Relaxed structures from a DFT study of NH3 adsorbed on hydroxylated hexagonal La2O3(0001), with 10.0 OH per nm²

They can include metastable forms and reference structures, such as a clean host or a free molecule. Learned potentials proposed many of the starting structures, and made any amorphous part.

A slab (H15La36NO60), relaxed in r2SCAN+rVV10 with the first 45 atoms held:
112
Lattice="11.7859 0 0 -5.893 10.2069 0 0 0 29" pbc="T T F"
O 1.963 1.134 5
O 5.891 1.134 5
O 9.82 1.134 5
O -0.001 4.536 5
O 3.927 4.536 5
O 7.856 4.536 5
O -1.966 7.938 5
O 1.963 7.938 5
O 5.891 7.938 5
La -0.001 2.267 5.603
La 3.928 2.267 5.603
La 7.856 2.267 5.603
La -1.965 5.67 5.603
La 1.963 5.67 5.603
La 5.892 5.67 5.603
La -3.93 9.072 5.603
La -0.001 9.072 5.603
La 3.928 9.072 5.603
O 3.926 0 7.106
O 7.855 0 7.106
O 11.784 0 7.106
O 1.962 3.402 7.106
O 5.891 3.402 7.106
O 9.82 3.402 7.106
O -0.002 6.805 7.106
O 3.926 6.805 7.106
O 7.855 6.805 7.106
La 1.96 1.131 8.585
La 5.888 1.131 8.585
La 9.817 1.131 8.585
La -0.005 4.533 8.585
La 3.924 4.533 8.585
La 7.853 4.533 8.585
La -1.969 7.936 8.585
La 1.96 7.936 8.585
La 5.888 7.936 8.585
O -0.004 2.265 9.241
O 3.924 2.265 9.241
O 7.853 2.265 9.241
O -1.968 5.668 9.241
O 1.96 5.668 9.241
O 5.889 5.668 9.241
O -3.933 9.07 9.241
O -0.004 9.07 9.241
O 3.924 9.07 9.241
O 1.885 1.142 11.04
O 5.864 1.064 11.012
O 9.893 1.188 11.047
O 5.895 7.929 10.964
O 3.966 4.567 11.121
O 7.778 4.564 11.069
O -1.892 7.869 11.115
O 1.948 7.925 11.124
O -0.007 4.554 11.242
La 3.878 2.215 11.694
La 7.842 2.216 11.69
La 2.03 5.657 11.738
La 5.89 5.77 11.729
La -3.933 9.046 11.725
La 0.003 9.093 11.667
La 3.994 9.119 11.735
La 0.007 2.259 11.801
La -2.07 5.627 11.753
O 5.8 2.797 13.232
O -5.673 9.84 13.248
O 2.391 3.168 13.338
O -3.985 7.062 13.282
O 4.057 7.307 13.299
O 3.675 0.116 13.378
O 8.15 0.257 13.383
O 9.137 3.266 13.356
H 5.881 3.671 13.694
O 0.071 8.714 14.008
O -1.58 5.82 14.127
O 1.737 5.851 14.093
O 5.859 5.208 14.253
O -0.144 2.338 14.368
La 1.82 1.113 14.651
La 5.908 7.783 14.716
La 5.82 0.814 14.791
La 3.669 4.572 14.835
La 8.086 4.754 14.819
La 9.551 1.442 14.899
La -1.923 7.973 14.924
La 2.129 8.031 14.873
La 0.07 4.595 15.145
O 3.92 2.234 15.728
O 7.313 2.578 15.755
O -4.023 9.212 15.807
O 4.446 9.503 15.758
O 3.957 6.687 16.175
O 0.139 6.898 16.28
O 1.721 10.001 16.345
O -1.867 3.593 16.406
O -3.73 6.612 16.417
H -4.006 8.632 16.579
H 4.008 9.343 16.601
O -1.122 9.674 16.566
H 3.824 2.299 16.684
H 7.443 2.304 16.669
O 2.049 4.323 16.713
H 1.046 9.849 17.019
H -1.901 10.078 16.959
H 3.993 6.644 17.134
H 0.003 7.355 17.116
H 1.984 5.163 17.182
N 1.128 1.73 17.267
H -2.141 3.711 17.319
H 0.121 1.757 17.393
H 1.479 2.687 17.412
H -3.638 6.426 17.355
H 1.5 1.116 17.981

A slab (H15La36NO60), relaxed in r2SCAN+rVV10 with the first 45 atoms held:
112
Lattice="11.7859 0 0 -5.893 10.2069 0 0 0 29" pbc="T T F"
O 1.963 1.134 5
O 5.891 1.134 5
O 9.82 1.134 5
O -0.001 4.536 5
O 3.927 4.536 5
O 7.856 4.536 5
O -1.966 7.938 5
O 1.963 7.938 5
O 5.891 7.938 5
La -0.001 2.267 5.603
La 3.928 2.267 5.603
La 7.856 2.267 5.603
La -1.965 5.67 5.603
La 1.963 5.67 5.603
La 5.892 5.67 5.603
La -3.93 9.072 5.603
La -0.001 9.072 5.603
La 3.928 9.072 5.603
O 3.926 0 7.106
O 7.855 0 7.106
O 11.784 0 7.106
O 1.962 3.402 7.106
O 5.891 3.402 7.106
O 9.82 3.402 7.106
O -0.002 6.805 7.106
O 3.926 6.805 7.106
O 7.855 6.805 7.106
La 1.96 1.131 8.585
La 5.888 1.131 8.585
La 9.817 1.131 8.585
La -0.005 4.533 8.585
La 3.924 4.533 8.585
La 7.853 4.533 8.585
La -1.969 7.936 8.585
La 1.96 7.936 8.585
La 5.888 7.936 8.585
O -0.004 2.265 9.241
O 3.924 2.265 9.241
O 7.853 2.265 9.241
O -1.968 5.668 9.241
O 1.96 5.668 9.241
O 5.889 5.668 9.241
O -3.933 9.07 9.241
O -0.004 9.07 9.241
O 3.924 9.07 9.241
O 5.875 1.054 11.011
O 1.888 1.159 11.044
O 9.889 1.182 11.047
O 5.887 7.937 10.965
O 3.974 4.574 11.107
O 7.773 4.564 11.079
O -1.899 7.87 11.113
O 1.949 7.909 11.142
O -0.004 4.557 11.246
La 3.897 2.219 11.687
La 7.845 2.214 11.688
La -2.071 5.628 11.745
La 2.037 5.635 11.749
La 5.892 5.784 11.739
La -3.943 9.061 11.728
La -0.002 9.081 11.667
La 3.992 9.116 11.746
La -0.004 2.256 11.797
O 5.825 2.771 13.235
O 2.455 3.189 13.333
O 9.149 3.243 13.35
O -4.011 7.094 13.268
O -5.657 9.871 13.268
O 3.685 0.109 13.363
O 8.156 0.229 13.411
O 4.056 7.367 13.356
H 5.863 3.656 13.684
O 0.063 8.675 14.01
O -1.623 5.832 14.11
O 1.751 5.829 14.125
O 5.838 5.198 14.231
O -0.131 2.366 14.347
La 1.85 1.186 14.634
La 5.831 0.788 14.78
La 8.063 4.735 14.799
La 5.942 7.796 14.775
La 9.573 1.429 14.897
La 3.671 4.552 14.906
La -1.989 7.98 14.891
La 2.123 8.004 14.859
La 0.035 4.617 15.154
O 3.963 2.201 15.747
O 7.323 2.562 15.745
O -4.023 9.243 15.802
O 4.619 9.588 15.909
O 3.939 6.722 16.187
O 7.972 6.519 16.331
O 0.027 6.969 16.289
O 1.79 10.007 16.326
O -1.852 3.547 16.426
H 3.987 1.797 16.624
O 1.943 4.175 16.617
H 4.057 9.33 16.648
H -3.555 9.393 16.633
O -1.294 9.766 16.551
H 7.457 2.37 16.678
H 0.076 0.529 16.963
H -0.632 9.213 16.986
H 3.831 6.585 17.133
N 0.648 1.34 17.223
H 2.073 3.394 17.16
H -3.853 6.941 17.191
H 0.131 6.87 17.24
H 1.507 10.032 17.244
H 0.013 2.128 17.336
H 9.573 3.76 17.291
H 1.05 1.142 18.133

A slab (H15La36NO60), relaxed in r2SCAN+rVV10 with the first 45 atoms held:
112
Lattice="11.7859 0 0 -5.893 10.2069 0 0 0 29" pbc="T T F"
O 1.963 1.134 5
O 5.891 1.134 5
O 9.82 1.134 5
O -0.001 4.536 5
O 3.927 4.536 5
O 7.856 4.536 5
O -1.966 7.938 5
O 1.963 7.938 5
O 5.891 7.938 5
La -0.001 2.267 5.603
La 3.928 2.267 5.603
La 7.856 2.267 5.603
La -1.965 5.67 5.603
La 1.963 5.67 5.603
La 5.892 5.67 5.603
La -3.93 9.072 5.603
La -0.001 9.072 5.603
La 3.928 9.072 5.603
O 3.926 0 7.106
O 7.855 0 7.106
O 11.784 0 7.106
O 1.962 3.402 7.106
O 5.891 3.402 7.106
O 9.82 3.402 7.106
O -0.002 6.805 7.106
O 3.926 6.805 7.106
O 7.855 6.805 7.106
La 1.96 1.131 8.585
La 5.888 1.131 8.585
La 9.817 1.131 8.585
La -0.005 4.533 8.585
La 3.924 4.533 8.585
La 7.853 4.533 8.585
La -1.969 7.936 8.585
La 1.96 7.936 8.585
La 5.888 7.936 8.585
O -0.004 2.265 9.241
O 3.924 2.265 9.241
O 7.853 2.265 9.241
O -1.968 5.668 9.241
O 1.96 5.668 9.241
O 5.889 5.668 9.241
O -3.933 9.07 9.241
O -0.004 9.07 9.241
O 3.924 9.07 9.241
O 5.881 1.051 11.013
O 1.89 1.163 11.039
O 9.889 1.175 11.047
O 5.885 7.933 10.96
O 3.973 4.568 11.106
O 7.78 4.57 11.08
O -1.915 7.882 11.119
O 1.941 7.91 11.133
O 0.001 4.556 11.252
La 3.906 2.214 11.678
La 7.857 2.221 11.692
La -2.061 5.628 11.745
La 2.042 5.647 11.748
La 5.885 5.779 11.731
La -3.964 9.079 11.739
La -0.003 9.075 11.657
La -0.004 2.246 11.807
La 3.991 9.11 11.751
O 5.849 2.783 13.212
O 6.02 9.865 13.227
O 2.483 3.18 13.33
O 9.204 3.267 13.325
O -4.035 7.149 13.301
O 4.056 7.263 13.307
O 3.631 0.142 13.408
O 8.145 0.26 13.443
H 5.886 3.652 13.687
O 0.038 8.688 13.991
O 1.738 5.816 14.131
O -1.651 5.867 14.107
O 5.855 5.196 14.245
O -0.081 2.348 14.366
La 1.945 1.287 14.715
La 5.904 7.816 14.719
La 5.897 0.789 14.774
La 3.685 4.594 14.845
La 8.083 4.738 14.81
La 9.649 1.445 14.885
La -2.003 8.025 14.892
La 2.09 8.007 14.901
La 0.003 4.64 15.165
O 4.168 2.276 15.71
O 7.424 2.497 15.716
O 4.274 9.4 15.739
O -4.14 9.411 15.91
O 3.885 6.612 16.259
O -3.855 6.714 16.309
O 0.072 6.896 16.263
O 1.854 3.568 16.409
O -1.944 3.788 16.366
O -1.209 9.678 16.548
O 1.518 9.807 16.497
H -4.076 8.792 16.646
H 4.01 9.116 16.619
H 4.032 2.254 16.662
H 7.569 2.329 16.653
H 0.692 9.619 16.973
H -1.978 10.064 16.974
H 9.693 3.242 17.145
H -0.032 7.306 17.126
H -3.721 6.481 17.232
H 3.844 6.606 17.218
H 1.947 3.532 17.364
H 8.614 0.472 17.55
N 9.343 1.142 17.866
H 10.185 0.618 18.075
H 9.03 1.544 18.743
